Relaxed structures: Ba2SrSb2

In Ba2SrSb2, every Sr atom was replaced by Mg, Ca or Eu. Each began in the structure of Ba2SrSb2, and the atoms and the lattice relaxed within its symmetry.

Ba2SrSb2 (P-3m1), relaxed in LDA (GPAW):
{"group": "P-3m1", "cell": {"a": 5.67, "c": 7.135}, "sites": [["Ba", "2d", "1/3", "2/3", 0.3019], ["Sb", "2d", "1/3", "2/3", 0.7981], ["Sr", "1a", 0, 0, 0]]}

Ba2SrSb2 (P-3m1), relaxed in HSE12 (VASP):
{"group": "P-3m1", "cell": {"a": 5.783, "c": 7.366}, "sites": [["Ba", "2d", "1/3", "2/3", 0.3028], ["Sb", "2d", "1/3", "2/3", 0.7954], ["Sr", "1a", 0, 0, 0]]}

Ba2SrSb2 (P-3m1), relaxed in HSE06 (VASP):
{"group": "P-3m1", "cell": {"a": 5.788, "c": 7.374}, "sites": [["Ba", "2d", "1/3", "2/3", 0.303], ["Sb", "2d", "1/3", "2/3", 0.7955], ["Sr", "1a", 0, 0, 0]]}

Ba2MgSb2 (P-3m1), unstable to distortion according to a learned potential, relaxed in PBEsol (VASP):
{"group": "P-3m1", "cell": {"a": 5.526, "c": 7.122}, "sites": [["Ba", "2d", "1/3", "2/3", 0.2914], ["Mg", "1a", 0, 0, 0], ["Sb", "2d", "1/3", "2/3", 0.8096]]}

Ba2MgSb2 (P-3m1), unstable to distortion according to a learned potential, relaxed in r2SCAN (VASP):
{"group": "P-3m1", "cell": {"a": 5.604, "c": 7.27}, "sites": [["Ba", "2d", "1/3", "2/3", 0.29], ["Mg", "1a", 0, 0, 0], ["Sb", "2d", "1/3", "2/3", 0.8058]]}

Ba2MgSb2 (P-3m1), unstable to distortion according to a learned potential, relaxed in HSE12 (VASP):
{"group": "P-3m1", "cell": {"a": 5.571, "c": 7.241}, "sites": [["Ba", "2d", "1/3", "2/3", 0.291], ["Mg", "1a", 0, 0, 0], ["Sb", "2d", "1/3", "2/3", 0.8102]]}

Ba2MgSb2 (P-3m1), unstable to distortion according to a learned potential, relaxed in HSE06 (VASP):
{"group": "P-3m1", "cell": {"a": 5.582, "c": 7.245}, "sites": [["Ba", "2d", "1/3", "2/3", 0.2905], ["Mg", "1a", 0, 0, 0], ["Sb", "2d", "1/3", "2/3", 0.8096]]}

Ba2CaSb2 (P-3m1), relaxed in LDA (GPAW):
{"group": "P-3m1", "cell": {"a": 5.556, "c": 7.132}, "sites": [["Ba", "2d", "1/3", "2/3", 0.3032], ["Ca", "1a", 0, 0, 0], ["Sb", "2d", "1/3", "2/3", 0.8071]]}

Ba2CaSb2 (P-3m1), relaxed in r2SCAN (VASP):
{"group": "P-3m1", "cell": {"a": 5.695, "c": 7.364}, "sites": [["Ba", "2d", "1/3", "2/3", 0.302], ["Ca", "1a", 0, 0, 0], ["Sb", "2d", "1/3", "2/3", 0.8029]]}

Ba2CaSb2 (P-3m1), relaxed in HSE12 (VASP):
{"group": "P-3m1", "cell": {"a": 5.677, "c": 7.339}, "sites": [["Ba", "2d", "1/3", "2/3", 0.3014], ["Ca", "1a", 0, 0, 0], ["Sb", "2d", "1/3", "2/3", 0.8033]]}

Ba2CaSb2 (P-3m1), relaxed in HSE06 (VASP):
{"group": "P-3m1", "cell": {"a": 5.682, "c": 7.346}, "sites": [["Ba", "2d", "1/3", "2/3", 0.3015], ["Ca", "1a", 0, 0, 0], ["Sb", "2d", "1/3", "2/3", 0.8035]]}

Ba2EuSb2 (P-3m1), spin-polarized, relaxed in r2SCAN (VASP):
{"group": "P-3m1", "cell": {"a": 5.747, "c": 7.387}, "sites": [["Ba", "2d", "1/3", "2/3", 0.3048], ["Eu", "1a", 0, 0, 0], ["Sb", "2d", "1/3", "2/3", 0.7995]]}

Ba2EuSb2 (P-3m1), spin-polarized, relaxed in HSE12 (VASP):
{"group": "P-3m1", "cell": {"a": 5.763, "c": 7.373}, "sites": [["Ba", "2d", "1/3", "2/3", 0.3034], ["Eu", "1a", 0, 0, 0], ["Sb", "2d", "1/3", "2/3", 0.7965]]}

Ba2EuSb2 (P-3m1), spin-polarized, relaxed in HSE06 (VASP):
{"group": "P-3m1", "cell": {"a": 5.764, "c": 7.381}, "sites": [["Ba", "2d", "1/3", "2/3", 0.3036], ["Eu", "1a", 0, 0, 0], ["Sb", "2d", "1/3", "2/3", 0.797]]}

Ba2CaSb2 (P-3m1), held on the lattice of Ba2SrSb2, relaxed in PBEsol (VASP):
{"group": "P-3m1", "cell": {"a": 5.729, "c": 7.22}, "sites": [["Ba", "2d", "1/3", "2/3", 0.2972], ["Ca", "1a", 0, 0, 0], ["Sb", "2d", "1/3", "2/3", 0.8031]]}

Ba2CaSb2 (P-3m1), held on the lattice of Ba2SrSb2, relaxed in r2SCAN (VASP):
{"group": "P-3m1", "cell": {"a": 5.799, "c": 7.398}, "sites": [["Ba", "2d", "1/3", "2/3", 0.2975], ["Ca", "1a", 0, 0, 0], ["Sb", "2d", "1/3", "2/3", 0.8004]]}

Ba2CaSb2 (P-3m1), held on the lattice of Ba2SrSb2, relaxed in HSE12 (VASP):
{"group": "P-3m1", "cell": {"a": 5.782, "c": 7.367}, "sites": [["Ba", "2d", "1/3", "2/3", 0.2971], ["Ca", "1a", 0, 0, 0], ["Sb", "2d", "1/3", "2/3", 0.8009]]}

Ba2CaSb2 (P-3m1), held on the lattice of Ba2SrSb2, relaxed in HSE06 (VASP):
{"group": "P-3m1", "cell": {"a": 5.787, "c": 7.375}, "sites": [["Ba", "2d", "1/3", "2/3", 0.2969], ["Ca", "1a", 0, 0, 0], ["Sb", "2d", "1/3", "2/3", 0.801]]}
